Relaxed structures from a DFT study of Zn on Co's site in Co (Fm-3m)

They can include metastable forms and reference structures, such as a clean host or a free molecule. Learned potentials proposed many of the starting structures, and made any amorphous part.

A periodic cell (Co107Zn, net moment 180.9 μB), relaxed in RPBE:
108
Lattice="0 -10.6665 0 -10.6665 0 0 0 0 -10.6665" pbc="T T T"
Co -5.333 -8.889 -10.663
Co 0 -3.555 -10.663
Co -5.333 -10.663 -8.889
Co -7.121 -8.889 -8.889
Co -3.545 -8.889 -8.889
Zn 0 -8.889 -8.889
Co -8.855 -7.078 -8.889
Co -5.333 -7.115 -8.889
Co -1.811 -7.078 -8.889
Co -7.112 -5.334 -8.889
Co -3.555 -5.334 -8.889
Co 0 -5.343 -8.889
Co -8.893 -3.555 -8.889
Co -5.333 -3.555 -8.889
Co -1.774 -3.555 -8.889
Co -7.112 -1.777 -8.889
Co -3.555 -1.777 -8.889
Co 0 -1.768 -8.889
Co -8.855 -0.033 -8.889
Co -1.811 -0.033 -8.889
Co -8.855 -8.889 -7.078
Co -5.333 -8.889 -7.115
Co -1.811 -8.889 -7.078
Co -7.106 -7.106 -7.106
Co -3.56 -7.106 -7.106
Co 0 -7.078 -7.078
Co -8.884 -5.328 -7.106
Co -5.333 -5.331 -7.111
Co -1.782 -5.328 -7.106
Co -7.109 -3.555 -7.111
Co -3.558 -3.555 -7.111
Co 0 -3.555 -7.115
Co -8.884 -1.783 -7.106
Co -5.333 -1.78 -7.111
Co -1.782 -1.783 -7.106
Co -7.106 -0.005 -7.106
Co -3.56 -0.005 -7.106
Co 0 -0.033 -7.078
Co -7.112 -8.889 -5.334
Co -3.555 -8.889 -5.334
Co 0 -8.889 -5.343
Co -8.884 -7.106 -5.328
Co -5.333 -7.111 -5.331
Co -1.782 -7.106 -5.328
Co -7.109 -5.332 -5.332
Co -3.557 -5.332 -5.332
Co 0 -5.334 -5.334
Co -8.888 -3.555 -5.331
Co -5.333 -3.555 -5.335
Co -1.778 -3.555 -5.331
Co -7.109 -1.779 -5.332
Co -3.557 -1.779 -5.332
Co 0 -1.777 -5.334
Co -8.884 -0.005 -5.328
Co -5.333 0 -5.331
Co -1.782 -0.005 -5.328
Co 0 -10.663 -3.555
Co -8.893 -8.889 -3.555
Co -5.333 -8.889 -3.555
Co -1.774 -8.889 -3.555
Co -7.109 -7.111 -3.555
Co -3.558 -7.111 -3.555
Co 0 -7.115 -3.555
Co -8.888 -5.331 -3.555
Co -5.333 -5.335 -3.555
Co -1.778 -5.331 -3.555
Co -7.113 -3.555 -3.555
Co -3.554 -3.555 -3.555
Co 0 -3.555 -3.555
Co -8.888 -1.78 -3.555
Co -5.333 -1.776 -3.555
Co -1.778 -1.78 -3.555
Co -7.109 0 -3.555
Co -3.558 0 -3.555
Co -7.112 -8.889 -1.777
Co -3.555 -8.889 -1.777
Co 0 -8.889 -1.768
Co -8.884 -7.106 -1.783
Co -5.333 -7.111 -1.78
Co -1.782 -7.106 -1.783
Co -7.109 -5.332 -1.779
Co -3.557 -5.332 -1.779
Co 0 -5.334 -1.777
Co -8.888 -3.555 -1.78
Co -5.333 -3.555 -1.776
Co -1.778 -3.555 -1.78
Co -7.109 -1.779 -1.779
Co -3.557 -1.779 -1.779
Co 0 -1.777 -1.777
Co -8.884 -0.005 -1.783
Co -5.333 0 -1.78
Co -1.782 -0.005 -1.783
Co -8.855 -8.889 -0.033
Co -1.811 -8.889 -0.033
Co -7.106 -7.106 -0.005
Co -3.56 -7.106 -0.005
Co 0 -7.078 -0.033
Co -8.884 -5.328 -0.005
Co -5.333 -5.331 0
Co -1.782 -5.328 -0.005
Co -7.109 -3.555 0
Co -3.558 -3.555 0
Co -8.884 -1.783 -0.005
Co -5.333 -1.78 0
Co -1.782 -1.783 -0.005
Co -7.106 -0.005 -0.005
Co -3.56 -0.005 -0.005
Co 0 -0.033 -0.033

A periodic cell (Co107Zn, net moment 171.7 μB), relaxed in PBEsol:
108
Lattice="0 -10.3999 0 -10.3999 0 0 0 0 -10.3999" pbc="T T T"
Co -5.2 -8.667 -10.396
Co 0 -3.467 -10.396
Co -5.2 -10.396 -8.667
Co -6.942 -8.667 -8.667
Co -3.458 -8.667 -8.667
Zn 0 -8.667 -8.667
Co -8.637 -6.904 -8.667
Co -5.2 -6.937 -8.667
Co -1.763 -6.904 -8.667
Co -6.934 -5.201 -8.667
Co -3.466 -5.201 -8.667
Co 0 -5.209 -8.667
Co -8.67 -3.467 -8.667
Co -5.2 -3.467 -8.667
Co -1.73 -3.467 -8.667
Co -6.934 -1.732 -8.667
Co -3.466 -1.732 -8.667
Co 0 -1.724 -8.667
Co -8.637 -0.029 -8.667
Co -1.763 -0.029 -8.667
Co -8.637 -8.667 -6.904
Co -5.2 -8.667 -6.937
Co -1.763 -8.667 -6.904
Co -6.929 -6.93 -6.93
Co -3.471 -6.93 -6.93
Co 0 -6.904 -6.904
Co -8.663 -5.195 -6.93
Co -5.2 -5.198 -6.933
Co -1.737 -5.195 -6.93
Co -6.931 -3.467 -6.933
Co -3.468 -3.467 -6.933
Co 0 -3.467 -6.937
Co -8.663 -1.738 -6.93
Co -5.2 -1.735 -6.933
Co -1.737 -1.738 -6.93
Co -6.929 -0.004 -6.93
Co -3.471 -0.004 -6.93
Co 0 -0.029 -6.904
Co -6.934 -8.667 -5.201
Co -3.466 -8.667 -5.201
Co 0 -8.667 -5.209
Co -8.663 -6.93 -5.195
Co -5.2 -6.933 -5.198
Co -1.737 -6.93 -5.195
Co -6.932 -5.198 -5.198
Co -3.468 -5.198 -5.198
Co 0 -5.201 -5.201
Co -8.667 -3.467 -5.198
Co -5.2 -3.467 -5.203
Co -1.733 -3.467 -5.198
Co -6.932 -1.735 -5.198
Co -3.468 -1.735 -5.198
Co 0 -1.732 -5.201
Co -8.663 -0.004 -5.195
Co -5.2 0 -5.198
Co -1.737 -0.004 -5.195
Co 0 -10.396 -3.467
Co -8.67 -8.667 -3.467
Co -5.2 -8.667 -3.467
Co -1.73 -8.667 -3.467
Co -6.931 -6.933 -3.467
Co -3.468 -6.933 -3.467
Co 0 -6.937 -3.467
Co -8.667 -5.198 -3.467
Co -5.2 -5.203 -3.467
Co -1.733 -5.198 -3.467
Co -6.936 -3.467 -3.467
Co -3.464 -3.467 -3.467
Co 0 -3.467 -3.467
Co -8.667 -1.735 -3.467
Co -5.2 -1.731 -3.467
Co -1.733 -1.735 -3.467
Co -6.931 0 -3.467
Co -3.468 0 -3.467
Co -6.934 -8.667 -1.732
Co -3.466 -8.667 -1.732
Co 0 -8.667 -1.724
Co -8.663 -6.93 -1.738
Co -5.2 -6.933 -1.735
Co -1.737 -6.93 -1.738
Co -6.932 -5.198 -1.735
Co -3.468 -5.198 -1.735
Co 0 -5.201 -1.732
Co -8.667 -3.467 -1.735
Co -5.2 -3.467 -1.731
Co -1.733 -3.467 -1.735
Co -6.932 -1.735 -1.735
Co -3.468 -1.735 -1.735
Co 0 -1.732 -1.732
Co -8.663 -0.004 -1.738
Co -5.2 0 -1.735
Co -1.737 -0.004 -1.738
Co -8.637 -8.667 -0.029
Co -1.763 -8.667 -0.029
Co -6.929 -6.93 -0.004
Co -3.471 -6.93 -0.004
Co 0 -6.904 -0.029
Co -8.663 -5.195 -0.004
Co -5.2 -5.198 0
Co -1.737 -5.195 -0.004
Co -6.931 -3.467 0
Co -3.468 -3.467 0
Co -8.663 -1.738 -0.004
Co -5.2 -1.735 0
Co -1.737 -1.738 -0.004
Co -6.929 -0.004 -0.004
Co -3.471 -0.004 -0.004
Co 0 -0.029 -0.029
